Relaxed structures from a DFT study of these cases:
- atomic N on the Si-terminated IrSi(011) surface; axes b < a < c, 1.3 N atoms/nm²
- subsurface interstitial N under the Si-terminated IrSi(011) surface; axes b < a < c, 1.3 N atoms/nm²
- inward diffusion of N at the Si-terminated IrSi(011) surface; axes b < a < c, 1.3 N atoms/nm²
- outward diffusion of N at the Si-terminated IrSi(011) surface; axes b < a < c, 1.3 N atoms/nm²
- the transition state for diffusion of N into the Si-terminated IrSi(011) surface; axes b < a < c, 1.3 N atoms/nm²

They can include metastable forms, forms that only their symmetry keeps from distorting, and reference structures, such as a clean host or a free molecule. Many lattices were held, and may come from another functional. Learned potentials proposed many of the starting structures, and made any amorphous part.

A slab (32 Ir, 1 N and 32 Si atoms), relaxed in rev-vdW-DF2 with the first 20 atoms held:
65
Lattice="9.0045 0 0 -2.1388 8.7468 0 0 0 24.1" pbc="T T F"
Si 1.628 0.965 5.5
Si 7.384 2.563 5.5
Si 5.061 5.339 5.5
Si 1.812 6.936 5.5
Ir 3.87 0.513 6.288
Ir 8.356 0.492 6.288
Ir 2.784 4.865 6.288
Ir 7.303 4.887 6.288
Ir 0.675 2.987 6.55
Ir 5.194 3.008 6.55
Ir -0.377 7.381 6.55
Ir 4.108 7.36 6.55
Si 6.166 0.937 7.338
Si 2.918 2.535 7.338
Si 0.594 5.311 7.338
Si 6.351 6.908 7.338
Si 2.835 0.018 8.418
Si 8.591 1.615 8.418
Si 6.268 4.391 8.418
Si 3.02 5.989 8.418
Ir -0.465 3.932 9.245
Ir -1.573 8.282 9.242
Ir 2.955 8.311 9.242
Ir 4.005 3.905 9.279
Ir 0.84 6.45 9.435
Ir 1.898 2.028 9.481
Ir 6.415 2.073 9.472
Ir 5.321 6.389 9.454
Si 1.799 4.373 10.22
Si -1.423 5.971 10.205
Si 5.218 8.704 10.214
Si 4.144 1.59 10.252
Si 0.715 0.779 11.312
Si 7.377 3.536 11.322
Si 4.16 5.117 11.356
Si 1.848 7.873 11.355
Ir -0.467 7.436 12.026
Ir 5.111 3.037 12.136
Ir 0.629 3.091 12.072
Ir 4.115 7.447 12.071
Ir 7.507 1.233 12.237
Ir 1.953 5.599 12.244
Ir 6.435 5.557 12.278
Ir 3.035 1.14 12.353
Si 6.326 7.884 13.048
Si 5.272 0.61 13.139
Si 2.896 3.525 13.073
Si -0.282 5.193 13.11
Si -0.504 2.595 14.177
Si 5.283 4.302 14.233
Si -0.242 8.534 14.206
Ir 6.21 2.117 14.785
Ir 1.795 2.203 14.806
Ir 5.169 6.617 14.799
Ir 4.019 0.324 15.138
Ir 8.708 0.332 15.071
Ir 7.55 4.648 15.077
Ir 0.667 6.489 15.121
Ir 3.096 4.636 15.198
Si 4.078 2.612 15.802
Si 0.76 4.115 15.765
Si 2.932 6.882 15.785
Si -1.601 6.966 15.768
Si 6.555 0.077 15.931
N 3.034 8.28 16.829

A slab (32 Ir, 1 N and 32 Si atoms), relaxed in rev-vdW-DF2 with the first 20 atoms held:
65
Lattice="9.0045 0 0 -2.1388 8.7468 0 0 0 24.1" pbc="T T F"
Si 1.628 0.965 5.5
Si 7.384 2.563 5.5
Si 5.061 5.339 5.5
Si 1.812 6.936 5.5
Ir 3.87 0.513 6.288
Ir 8.356 0.492 6.288
Ir 2.784 4.865 6.288
Ir 7.303 4.887 6.288
Ir 0.675 2.987 6.55
Ir 5.194 3.008 6.55
Ir -0.377 7.381 6.55
Ir 4.108 7.36 6.55
Si 6.166 0.937 7.338
Si 2.918 2.535 7.338
Si 0.594 5.311 7.338
Si 6.351 6.908 7.338
Si 2.835 0.018 8.418
Si 8.591 1.615 8.418
Si 6.268 4.391 8.418
Si 3.02 5.989 8.418
Ir -0.488 3.932 9.225
Ir 4.001 3.908 9.238
Ir -1.565 8.284 9.237
Ir 2.95 8.302 9.246
Ir 6.406 2.061 9.442
Ir 5.327 6.403 9.449
Ir 1.887 2.027 9.456
Ir 0.829 6.433 9.469
Si 1.799 4.34 10.234
Si 5.251 8.735 10.229
Si 4.129 1.583 10.265
Si -1.44 5.961 10.269
Si 7.477 3.441 11.335
Si 4.219 5.051 11.343
Si 1.857 7.835 11.344
Si 0.806 0.642 11.36
Ir 0.715 2.979 12.147
Ir 5.196 2.975 12.105
Ir 4.122 7.385 12.062
Ir -0.37 7.333 12.23
Ir 7.607 1.101 12.341
Ir 2.016 5.497 12.316
Ir 3.08 1.104 12.392
Ir 6.519 5.458 12.377
Si 5.342 0.67 13.143
Si 2.986 3.434 13.193
Si -0.236 4.992 13.157
Si 6.395 7.778 13.195
Si 3.16 6.824 14.221
Si -0.319 2.404 14.274
Si 5.454 4.06 14.298
Si -0.092 8.493 14.35
Ir 6.419 1.93 15.012
Ir 0.846 6.303 14.98
Ir 5.418 6.396 15.033
Ir 1.96 2.069 15.064
Ir 4.303 0.106 15.181
Ir 7.709 4.46 15.192
Ir 8.847 0.142 15.276
Ir 3.268 4.552 15.267
Si -1.349 6.78 15.841
Si 4.229 2.455 15.874
Si 4.382 8.384 15.851
Si 0.721 3.751 16.204
N 1.708 5.188 16.432

A slab (32 Ir, 1 N and 32 Si atoms), relaxed in rev-vdW-DF2 with the first 20 atoms held:
65
Lattice="9.0045 0 0 -2.1388 8.7468 0 0 0 24.1" pbc="T T F"
Si 1.628 0.965 5.5
Si 7.384 2.563 5.5
Si 5.061 5.339 5.5
Si 1.812 6.936 5.5
Ir 3.87 0.513 6.288
Ir 8.356 0.492 6.288
Ir 2.784 4.865 6.288
Ir 7.303 4.887 6.288
Ir 0.675 2.987 6.55
Ir 5.194 3.008 6.55
Ir -0.377 7.381 6.55
Ir 4.108 7.36 6.55
Si 6.166 0.937 7.338
Si 2.918 2.535 7.338
Si 0.594 5.311 7.338
Si 6.351 6.908 7.338
Si 2.835 0.018 8.418
Si 8.591 1.615 8.418
Si 6.268 4.391 8.418
Si 3.02 5.989 8.418
Ir -0.472 3.93 9.229
Ir -1.57 8.281 9.232
Ir 2.954 8.302 9.246
Ir 3.996 3.912 9.254
Ir 1.875 2.047 9.441
Ir 0.849 6.439 9.436
Ir 6.415 2.053 9.469
Ir 5.318 6.395 9.491
Si 4.125 1.581 10.231
Si -1.407 5.96 10.204
Si 5.23 8.719 10.249
Si 1.8 4.377 10.263
Si 0.781 0.746 11.314
Si 7.43 3.489 11.331
Si 4.171 5.085 11.355
Si 1.905 7.844 11.354
Ir -0.388 7.386 12.046
Ir 5.147 3.002 12.09
Ir 0.66 3.053 12.113
Ir 4.102 7.388 12.223
Ir 3.076 1.116 12.331
Ir 7.567 1.164 12.325
Ir 6.478 5.506 12.264
Ir 1.986 5.528 12.401
Si 6.447 7.828 13.017
Si 2.959 3.421 13.14
Si 5.292 0.707 13.243
Si -0.284 5.136 13.199
Si 5.509 4.085 14.241
Si -0.329 2.496 14.278
Si -0.043 8.423 14.281
Si 3.061 6.827 14.377
Ir 5.438 6.441 14.772
Ir 1.996 2.027 14.964
Ir 8.828 0.201 15.063
Ir 6.427 1.947 15.067
Ir 3.268 4.537 15.184
Ir 7.707 4.525 15.243
Ir 0.828 6.352 15.209
Ir 4.306 0.089 15.36
Si 4.242 2.49 15.83
Si 0.97 4.018 15.838
Si -1.445 6.878 15.99
Si 4.463 8.447 15.985
N 5.917 7.567 16.617

A slab (32 Ir, 1 N and 32 Si atoms), relaxed in rev-vdW-DF2 with the first 20 atoms held:
65
Lattice="9.0045 0 0 -2.1388 8.7468 0 0 0 24.1" pbc="T T F"
Si 1.628 0.965 5.5
Si 7.384 2.563 5.5
Si 5.061 5.339 5.5
Si 1.812 6.936 5.5
Ir 3.87 0.513 6.288
Ir 8.356 0.492 6.288
Ir 2.784 4.865 6.288
Ir 7.303 4.887 6.288
Ir 0.675 2.987 6.55
Ir 5.194 3.008 6.55
Ir -0.377 7.381 6.55
Ir 4.108 7.36 6.55
Si 6.166 0.937 7.338
Si 2.918 2.535 7.338
Si 0.594 5.311 7.338
Si 6.351 6.908 7.338
Si 2.835 0.018 8.418
Si 8.591 1.615 8.418
Si 6.268 4.391 8.418
Si 3.02 5.989 8.418
Ir 3.996 3.887 9.179
Ir -0.498 3.922 9.273
Ir -1.569 8.273 9.265
Ir 2.918 8.298 9.318
Ir 5.28 6.42 9.371
Ir 1.866 2.021 9.457
Ir 6.411 2.04 9.473
Ir 0.837 6.424 9.466
Si 4.136 1.589 10.248
Si 1.791 4.331 10.189
Si 5.24 8.726 10.208
Si 7.53 5.968 10.269
Si 4.223 5.06 11.242
Si 0.709 0.725 11.344
Si 7.422 3.482 11.369
Si 1.867 7.94 11.511
Ir 5.124 3.02 12.049
Ir 4.376 7.3 11.968
Ir 0.646 3.067 12.173
Ir 2.013 5.566 12.175
Ir -0.404 7.413 12.183
Ir 7.548 1.178 12.314
Ir 2.896 1.27 12.28
Ir 6.528 5.474 12.406
N 2.955 8.239 13.017
Si 2.939 3.545 13.077
Si -0.23 5.108 13.133
Si 6.414 7.862 13.144
Si 5.074 1.174 13.561
Si -0.51 2.544 14.308
Si 5.369 4.177 14.279
Si -0.122 8.68 14.332
Si 2.895 7.127 14.459
Ir 1.85 2.247 14.888
Ir 5.225 6.59 14.888
Ir 0.701 6.488 14.976
Ir 3.133 4.743 15.073
Ir 8.704 0.3 15.174
Ir 7.587 4.647 15.166
Ir 6.298 2.14 15.334
Ir 4.094 0.378 15.638
Si 0.841 4.205 15.81
Si -1.492 6.981 15.777
Si 4.307 8.565 15.949
Si 4.042 2.75 15.991

A slab (32 Ir, 1 N and 32 Si atoms), relaxed in rev-vdW-DF2 with the first 20 atoms held:
65
Lattice="9.0045 0 0 -2.1388 8.7468 0 0 0 24.1" pbc="T T F"
Si 1.628 0.965 5.5
Si 7.384 2.563 5.5
Si 5.061 5.339 5.5
Si 1.812 6.936 5.5
Ir 3.87 0.513 6.288
Ir 8.356 0.492 6.288
Ir 2.784 4.865 6.288
Ir 7.303 4.887 6.288
Ir 0.675 2.987 6.55
Ir 5.194 3.008 6.55
Ir -0.377 7.381 6.55
Ir 4.108 7.36 6.55
Si 6.166 0.937 7.338
Si 2.918 2.535 7.338
Si 0.594 5.311 7.338
Si 6.351 6.908 7.338
Si 2.835 0.018 8.418
Si 8.591 1.615 8.418
Si 6.268 4.391 8.418
Si 3.02 5.989 8.418
Ir 3.995 3.906 9.235
Ir -1.568 8.279 9.224
Ir 2.962 8.305 9.241
Ir -0.487 3.923 9.255
Ir 1.872 2.038 9.432
Ir 0.853 6.426 9.444
Ir 6.393 2.065 9.499
Ir 5.335 6.378 9.484
Si 1.808 4.343 10.241
Si -1.402 5.966 10.19
Si 5.248 8.714 10.205
Si 4.105 1.596 10.286
Si 0.783 0.722 11.326
Si 1.868 7.836 11.332
Si 7.403 3.46 11.361
Si 4.18 5.015 11.36
Ir -0.413 7.369 12.035
Ir 0.663 3.033 12.104
Ir 4.124 7.38 12.067
Ir 7.556 1.156 12.28
Ir 5.128 3.032 12.333
Ir 6.457 5.525 12.265
Ir 3.082 1.089 12.395
Ir 1.994 5.496 12.356
Si 6.403 7.826 13.114
Si 5.334 0.634 13.163
Si -0.286 5.073 13.191
Si 2.881 3.409 13.337
Si 3.249 6.622 14.181
Si -0.28 2.32 14.258
Si 5.626 4.286 14.304
Si -0.009 8.265 14.254
N 4.48 5.54 14.939
Ir 6.416 1.922 14.973
Ir 1.982 1.825 15.061
Ir 0.986 6.165 15.083
Ir 8.922 0.002 15.227
Ir 2.293 8.633 15.205
Ir 7.782 4.444 15.268
Ir 3.167 4.193 15.7
Si 4.248 2.188 15.884
Si 0.912 3.804 15.994
Si -1.089 6.787 16.067
Si 4.496 8.529 16.093
Ir 5.627 6.534 16.238

A slab (32 Ir, 1 N and 32 Si atoms), relaxed in rev-vdW-DF2 with the first 20 atoms held:
65
Lattice="9.0045 0 0 -2.1388 8.7468 0 0 0 24.1" pbc="T T F"
Si 1.628 0.965 5.5
Si 7.384 2.563 5.5
Si 5.061 5.339 5.5
Si 1.812 6.936 5.5
Ir 3.87 0.513 6.288
Ir 8.356 0.492 6.288
Ir 2.784 4.865 6.288
Ir 7.303 4.887 6.288
Ir 0.675 2.987 6.55
Ir 5.194 3.008 6.55
Ir -0.377 7.381 6.55
Ir 4.108 7.36 6.55
Si 6.166 0.937 7.338
Si 2.918 2.535 7.338
Si 0.594 5.311 7.338
Si 6.351 6.908 7.338
Si 2.835 0.018 8.418
Si 8.591 1.615 8.418
Si 6.268 4.391 8.418
Si 3.02 5.989 8.418
Ir -0.467 3.94 9.221
Ir 3.996 3.912 9.24
Ir 2.966 8.304 9.221
Ir -1.569 8.304 9.251
Ir 6.407 2.067 9.418
Ir 0.858 6.449 9.447
Ir 1.88 2.04 9.464
Ir 5.351 6.405 9.524
Si 4.118 1.538 10.195
Si -1.371 5.986 10.198
Si 7.372 0.014 10.286
Si 1.794 4.363 10.27
Si 7.454 3.447 11.32
Si 4.17 5.099 11.328
Si 0.775 0.69 11.367
Si 1.906 7.824 11.354
Ir 5.131 2.963 11.917
Ir 0.654 3.016 12.168
Ir 6.418 5.513 12.181
Ir -0.382 7.356 12.155
Ir 4.124 7.404 12.169
Ir 3.065 1.098 12.328
Ir 7.59 1.141 12.425
Ir 2.054 5.49 12.388
Si 5.33 0.67 13.23
Si 2.945 3.39 13.184
Si -0.191 5.108 13.205
Si 6.453 7.824 13.25
Si 5.369 3.474 14.167
N 6.333 4.873 14.16
Si 0.118 8.397 14.323
Si -0.15 2.37 14.389
Si 3.342 6.753 14.377
Ir 2.186 1.965 15.093
Ir 1.089 6.278 15.176
Ir 5.67 6.423 15.228
Ir 4.482 0.066 15.344
Ir 6.652 1.884 15.287
Ir -1.039 4.495 15.337
Ir 3.471 4.467 15.26
Ir 0.038 0.12 15.355
Si 1.208 3.961 15.899
Si -1.024 6.884 16.035
Si 4.571 8.359 15.981
Si 4.398 2.39 16.143

A slab (32 Ir, 1 N and 32 Si atoms), relaxed in rev-vdW-DF2 with the first 20 atoms held:
65
Lattice="9.0045 0 0 -2.1388 8.7468 0 0 0 24.1" pbc="T T F"
Si 1.628 0.965 5.5
Si 7.384 2.563 5.5
Si 5.061 5.339 5.5
Si 1.812 6.936 5.5
Ir 3.87 0.513 6.288
Ir 8.356 0.492 6.288
Ir 2.784 4.865 6.288
Ir 7.303 4.887 6.288
Ir 0.675 2.987 6.55
Ir 5.194 3.008 6.55
Ir -0.377 7.381 6.55
Ir 4.108 7.36 6.55
Si 6.166 0.937 7.338
Si 2.918 2.535 7.338
Si 0.594 5.311 7.338
Si 6.351 6.908 7.338
Si 2.835 0.018 8.418
Si 8.591 1.615 8.418
Si 6.268 4.391 8.418
Si 3.02 5.989 8.418
Ir 3.969 3.896 9.081
Ir -1.576 8.283 9.241
Ir 2.936 8.306 9.229
Ir -0.528 3.931 9.276
Ir 5.281 6.425 9.392
Ir 1.888 2.01 9.452
Ir 6.365 2.079 9.451
Ir 0.846 6.424 9.451
Si 7.405 0.051 10.303
Si 4.139 1.543 10.321
Si 1.781 4.336 10.268
Si -1.372 5.987 10.368
Si 4.185 4.358 11.339
N 5.218 5.736 11.338
Si 0.967 0.483 11.399
Si 7.609 3.266 11.418
Si 2.089 7.697 11.398
Ir 0.845 2.817 12.178
Ir -0.132 7.194 12.318
Ir 4.267 7.254 12.304
Ir 5.466 2.74 12.429
Ir 2.273 5.269 12.424
Ir 7.803 0.889 12.496
Ir 3.242 0.983 12.469
Ir 6.764 5.304 12.624
Si 0.049 4.842 13.224
Si 5.449 0.471 13.344
Si 3.112 3.222 13.413
Si 6.679 7.67 13.369
Si -0.03 2.241 14.399
Si 5.698 3.946 14.51
Si 3.381 6.637 14.466
Si 0.198 8.333 14.477
Ir 6.669 1.78 15.104
Ir 1.11 6.141 15.069
Ir -1.042 4.332 15.245
Ir 5.682 6.272 15.205
Ir 2.253 1.865 15.274
Ir 0.111 0.02 15.437
Ir 3.523 4.384 15.442
Ir 2.413 8.679 15.453
Si 4.512 2.285 16.027
Si 1.196 3.881 15.965
Si -1.049 6.661 15.957
Si 4.679 8.263 15.997

A slab (32 Ir, 1 N and 32 Si atoms), relaxed in rev-vdW-DF2 with the first 20 atoms held:
65
Lattice="9.0045 0 0 -2.1388 8.7468 0 0 0 24.1" pbc="T T F"
Si 1.628 0.965 5.5
Si 7.384 2.563 5.5
Si 5.061 5.339 5.5
Si 1.812 6.936 5.5
Ir 3.87 0.513 6.288
Ir 8.356 0.492 6.288
Ir 2.784 4.865 6.288
Ir 7.303 4.887 6.288
Ir 0.675 2.987 6.55
Ir 5.194 3.008 6.55
Ir -0.377 7.381 6.55
Ir 4.108 7.36 6.55
Si 6.166 0.937 7.338
Si 2.918 2.535 7.338
Si 0.594 5.311 7.338
Si 6.351 6.908 7.338
Si 2.835 0.018 8.418
Si 8.591 1.615 8.418
Si 6.268 4.391 8.418
Si 3.02 5.989 8.418
Ir 4.01 3.911 9.127
Ir 2.942 8.294 9.244
Ir -0.494 3.924 9.272
Ir -1.562 8.284 9.293
Ir 1.885 2.024 9.478
Ir 6.402 2.055 9.464
Ir 0.844 6.401 9.472
Ir 5.311 6.417 9.459
Si 1.833 4.335 10.146
Si 4.151 1.581 10.289
Si -1.446 5.955 10.267
Si 5.206 8.719 10.335
Si 4.366 4.897 11.276
Si 0.775 0.74 11.39
Si 7.537 3.441 11.392
Si 1.903 7.722 11.352
N 2.48 4.335 11.853
Ir -0.437 7.392 12.093
Ir 4.122 7.243 12.244
Ir 5.34 2.886 12.259
Ir 0.708 3.046 12.344
Ir 3.148 1.026 12.376
Ir 6.507 5.476 12.374
Ir 7.634 1.086 12.458
Ir 1.736 5.804 12.93
Si 5.351 0.562 13.249
Si 3.179 3.264 13.206
Si 6.422 7.762 13.213
Si -0.451 5.132 13.462
Si 5.577 4.106 14.389
Si -0.066 8.365 14.361
Si -0.322 2.439 14.463
Si 3.123 6.826 14.566
Ir 2.016 2.012 14.981
Ir 6.42 1.931 15.087
Ir 5.439 6.405 15.064
Ir 3.276 4.517 15.182
Ir 4.291 0.102 15.348
Ir 8.85 0.148 15.26
Ir 7.747 4.454 15.529
Ir 0.831 6.35 15.464
Si 4.24 2.456 15.897
Si 1.039 3.969 15.98
Si -1.379 6.862 16.045
Si 4.445 8.431 15.97

A slab (32 Ir, 1 N and 32 Si atoms), relaxed in rev-vdW-DF2 with the first 20 atoms held:
65
Lattice="9.0045 0 0 -2.1388 8.7468 0 0 0 24.1" pbc="T T F"
Si 1.628 0.965 5.5
Si 7.384 2.563 5.5
Si 5.061 5.339 5.5
Si 1.812 6.936 5.5
Ir 3.87 0.513 6.288
Ir 8.356 0.492 6.288
Ir 2.784 4.865 6.288
Ir 7.303 4.887 6.288
Ir 0.675 2.987 6.55
Ir 5.194 3.008 6.55
Ir -0.377 7.381 6.55
Ir 4.108 7.36 6.55
Si 6.166 0.937 7.338
Si 2.918 2.535 7.338
Si 0.594 5.311 7.338
Si 6.351 6.908 7.338
Si 2.835 0.018 8.418
Si 8.591 1.615 8.418
Si 6.268 4.391 8.418
Si 3.02 5.989 8.418
Ir -0.493 3.952 9.137
Ir 4.019 3.927 9.29
Ir -1.567 8.316 9.25
Ir 2.939 8.306 9.255
Ir 6.4 2.072 9.367
Ir 1.899 2.036 9.462
Ir 0.836 6.434 9.493
Ir 5.348 6.417 9.481
Si 7.39 0.02 10.317
Si 4.132 1.577 10.281
Si 1.767 4.309 10.268
Si -1.435 5.955 10.298
Si 7.738 3.309 11.261
Si 0.904 0.57 11.405
Si 4.16 5.072 11.359
Si 1.941 7.826 11.387
Ir 5.604 2.583 11.975
Ir 4.178 7.314 12.227
Ir 0.821 2.879 12.266
Ir 1.99 5.48 12.32
Ir -0.301 7.259 12.263
Ir 6.566 5.317 12.408
Ir 7.779 0.95 12.505
Ir 3.19 1.128 12.472
N 4.747 4.095 12.89
Si -0.191 4.919 13.192
Si 5.421 0.566 13.265
Si 6.497 7.624 13.271
Si 2.913 3.537 13.42
Si -0.276 2.407 14.407
Si 3.181 6.726 14.401
Si -0.024 8.484 14.374
Si 5.43 4.12 14.648
Ir 6.423 1.962 15.039
Ir 0.885 6.285 14.984
Ir 2.018 2.034 15.152
Ir 7.746 4.476 15.229
Ir 5.479 6.415 15.216
Ir 4.348 0.08 15.304
Ir 8.884 0.153 15.286
Ir 3.244 4.548 15.565
Si -1.246 6.829 15.932
Si 4.454 8.416 15.913
Si 4.241 2.384 15.984
Si 0.94 4.022 15.978

A slab (32 Ir, 1 N and 32 Si atoms), relaxed in rev-vdW-DF2 with the first 20 atoms held:
65
Lattice="9.0045 0 0 -2.1388 8.7468 0 0 0 24.1" pbc="T T F"
Si 1.628 0.965 5.5
Si 7.384 2.563 5.5
Si 5.061 5.339 5.5
Si 1.812 6.936 5.5
Ir 3.87 0.513 6.288
Ir 8.356 0.492 6.288
Ir 2.784 4.865 6.288
Ir 7.303 4.887 6.288
Ir 0.675 2.987 6.55
Ir 5.194 3.008 6.55
Ir -0.377 7.381 6.55
Ir 4.108 7.36 6.55
Si 6.166 0.937 7.338
Si 2.918 2.535 7.338
Si 0.594 5.311 7.338
Si 6.351 6.908 7.338
Si 2.835 0.018 8.418
Si 8.591 1.615 8.418
Si 6.268 4.391 8.418
Si 3.02 5.989 8.418
Ir 2.959 8.293 9.016
Ir -1.568 8.285 9.231
Ir -0.511 3.925 9.253
Ir 4.002 3.938 9.288
Ir 1.865 2.073 9.424
Ir 6.394 2.006 9.508
Ir 0.849 6.411 9.473
Ir 5.329 6.423 9.485
Si 1.81 4.348 10.322
Si -1.414 5.973 10.32
Si 5.21 8.697 10.331
Si 4.028 1.466 10.353
Si 2.421 7.518 11.162
Si 0.797 0.733 11.293
Si 7.55 3.413 11.391
Si 4.373 5.021 11.407
N 3.501 0.114 11.504
Ir -0.228 7.59 12.143
Ir 0.827 2.945 12.221
Ir 5.247 2.955 12.183
Ir 7.688 1.106 12.428
Ir 2.095 5.483 12.448
Ir 4.372 7.253 12.427
Ir 6.768 5.467 12.47
Ir 3.226 1.158 13.178
Si 3.116 3.487 13.335
Si -0.099 4.972 13.347
Si 6.641 7.811 13.293
Si 5.552 0.613 13.435
Si 0 2.257 14.448
Si 5.713 3.884 14.405
Si 3.291 6.585 14.505
Si 0.127 8.233 14.631
Ir 5.641 6.237 15.068
Ir 6.707 1.753 15.255
Ir 1.065 6.118 15.274
Ir 7.937 4.284 15.395
Ir 3.489 4.339 15.466
Ir -2.073 8.726 15.459
Ir 2.397 8.652 15.478
Ir 2.149 1.814 15.595
Si 4.495 2.269 15.992
Si -1.171 6.592 16.017
Si 4.639 8.186 16.016
Si 1.175 3.867 16.085

A slab (32 Ir, 1 N and 32 Si atoms), relaxed in rev-vdW-DF2 with the first 20 atoms held:
65
Lattice="9.0045 0 0 -2.1388 8.7468 0 0 0 24.1" pbc="T T F"
Si 1.628 0.965 5.5
Si 7.384 2.563 5.5
Si 5.061 5.339 5.5
Si 1.812 6.936 5.5
Ir 3.87 0.513 6.288
Ir 8.356 0.492 6.288
Ir 2.784 4.865 6.288
Ir 7.303 4.887 6.288
Ir 0.675 2.987 6.55
Ir 5.194 3.008 6.55
Ir -0.377 7.381 6.55
Ir 4.108 7.36 6.55
Si 6.166 0.937 7.338
Si 2.918 2.535 7.338
Si 0.594 5.311 7.338
Si 6.351 6.908 7.338
Si 2.835 0.018 8.418
Si 8.591 1.615 8.418
Si 6.268 4.391 8.418
Si 3.02 5.989 8.418
Ir 3.997 3.906 9.225
Ir -1.567 8.275 9.24
Ir 2.949 8.314 9.211
Ir -0.474 3.914 9.253
Ir 1.884 2.028 9.443
Ir 6.399 2.057 9.477
Ir 0.85 6.434 9.469
Ir 5.312 6.394 9.473
Si 1.814 4.337 10.173
Si -1.432 5.962 10.216
Si 5.229 8.709 10.248
Si 4.127 1.588 10.254
Si 0.776 0.721 11.331
Si 7.417 3.466 11.34
Si 1.939 7.853 11.328
Si 4.156 5.007 11.366
Ir 0.641 3.036 12.081
Ir -0.415 7.414 12.064
Ir 5.193 2.99 12.159
Ir 1.834 5.554 12.209
Ir 4.106 7.303 12.184
Ir 7.574 1.107 12.329
Ir 6.449 5.52 12.287
Ir 3.141 1.047 12.378
Si -0.39 5.174 13.21
Si 6.447 7.801 13.223
Si 5.392 0.586 13.277
N 1.963 3.919 13.39
Si 3.439 3.054 13.674
Si -0.012 2.171 14.338
Si 5.9 3.921 14.349
Si 0.202 8.283 14.293
Si 3.446 6.573 14.403
Ir 6.749 1.753 15.129
Si 1.503 3.95 15.206
Ir 5.78 6.217 15.161
Ir 1.147 6.277 15.179
Ir -0.882 4.299 15.295
Ir -1.981 8.732 15.346
Ir 2.377 1.725 15.379
Ir 2.494 8.646 15.394
Ir 3.832 4.312 15.63
Si 4.742 8.202 15.92
Si -1.017 6.638 15.993
Si 4.659 2.188 16.177

A slab (32 Ir, 1 N and 32 Si atoms), relaxed in rev-vdW-DF2 with the first 20 atoms held:
65
Lattice="9.0045 0 0 -2.1388 8.7468 0 0 0 24.1" pbc="T T F"
Si 1.628 0.965 5.5
Si 7.384 2.563 5.5
Si 5.061 5.339 5.5
Si 1.812 6.936 5.5
Ir 3.87 0.513 6.288
Ir 8.356 0.492 6.288
Ir 2.784 4.865 6.288
Ir 7.303 4.887 6.288
Ir 0.675 2.987 6.55
Ir 5.194 3.008 6.55
Ir -0.377 7.381 6.55
Ir 4.108 7.36 6.55
Si 6.166 0.937 7.338
Si 2.918 2.535 7.338
Si 0.594 5.311 7.338
Si 6.351 6.908 7.338
Si 2.835 0.018 8.418
Si 8.591 1.615 8.418
Si 6.268 4.391 8.418
Si 3.02 5.989 8.418
Ir -0.468 3.933 9.239
Ir -1.581 8.284 9.224
Ir 2.971 8.307 9.206
Ir 4 3.92 9.253
Ir 0.848 6.442 9.438
Ir 1.899 2.026 9.5
Ir 6.431 2.072 9.46
Ir 5.318 6.399 9.497
Si 4.192 1.6 10.19
Si -1.421 5.951 10.21
Si 1.798 4.371 10.265
Si 5.215 8.716 10.259
Si 0.71 0.737 11.312
Si 7.437 3.497 11.347
Si 1.906 7.836 11.322
Si 4.189 5.088 11.362
Ir -0.422 7.404 11.984
Ir 5.159 3.02 12.127
Ir 3.018 1.152 12.183
Ir 0.658 3.024 12.169
Ir 4.086 7.383 12.247
Ir 7.549 1.14 12.339
Ir 6.483 5.529 12.296
Ir 1.981 5.521 12.388
Si 2.966 3.427 13.13
Si 5.224 0.679 13.193
Si -0.272 5.16 13.209
Si 6.442 7.865 13.151
Si -0.466 2.584 14.234
Si 0.056 8.239 14.158
Si 5.388 4.134 14.294
Si 3.086 6.717 14.41
Ir 2.226 1.756 14.794
Ir 5.451 6.491 14.895
Ir 6.353 1.963 14.984
Ir 7.611 4.579 15.206
Ir 0.85 6.273 15.228
Ir 4.333 0.034 15.335
Ir 8.928 0.214 15.325
Ir 3.109 4.407 15.279
N 0.566 2.216 15.778
Si 4.466 8.429 15.809
Si 4.226 2.427 15.92
Si -1.331 6.882 15.939
Si 0.792 3.987 16.094

A slab (32 Ir, 1 N and 32 Si atoms), relaxed in rev-vdW-DF2 with the first 20 atoms held:
65
Lattice="9.0045 0 0 -2.1388 8.7468 0 0 0 24.1" pbc="T T F"
Si 1.628 0.965 5.5
Si 7.384 2.563 5.5
Si 5.061 5.339 5.5
Si 1.812 6.936 5.5
Ir 3.87 0.513 6.288
Ir 8.356 0.492 6.288
Ir 2.784 4.865 6.288
Ir 7.303 4.887 6.288
Ir 0.675 2.987 6.55
Ir 5.194 3.008 6.55
Ir -0.377 7.381 6.55
Ir 4.108 7.36 6.55
Si 6.166 0.937 7.338
Si 2.918 2.535 7.338
Si 0.594 5.311 7.338
Si 6.351 6.908 7.338
Si 2.835 0.018 8.418
Si 8.591 1.615 8.418
Si 6.268 4.391 8.418
Si 3.02 5.989 8.418
Ir -0.482 3.932 9.203
Ir 3.992 3.92 9.193
Ir 2.95 8.322 9.198
Ir -1.54 8.276 9.3
Ir 6.4 2.065 9.437
Ir 0.857 6.429 9.427
Ir 1.884 2.052 9.486
Ir 5.329 6.407 9.474
Si -1.411 5.933 10.211
Si 4.14 1.6 10.271
Si 1.797 4.361 10.298
Si 5.229 8.739 10.305
Si 7.499 3.357 11.295
Si 4.239 4.955 11.326
Si 1.963 7.838 11.318
Si 0.8 0.732 11.374
Ir -0.396 7.353 11.987
Ir 5.26 2.921 12.196
Ir 4.14 7.315 12.178
Ir 0.69 2.985 12.281
Ir 6.459 5.473 12.258
Ir 3.126 1.071 12.397
Ir 2.119 5.423 12.423
Ir 7.649 1.035 12.451
Si 6.46 7.711 13.224
Si 5.375 0.609 13.254
Si 3.073 3.375 13.258
Si -0.643 4.653 13.349
N 0.402 6.027 13.347
Si 0.108 8.405 14.35
Si 5.669 3.98 14.393
Si 3.346 6.713 14.401
Si -0.145 2.301 14.487
Ir 2.183 1.948 15.112
Ir 5.64 6.278 15.127
Ir 6.59 1.822 15.171
Ir 1.032 6.254 15.25
Ir 0.041 0.017 15.298
Ir 3.443 4.449 15.343
Ir 2.339 8.739 15.348
Ir 7.884 4.335 15.562
Si 4.416 2.354 15.943
Si 4.605 8.288 15.93
Si 1.183 3.917 16.01
Si -1.146 6.723 16.02
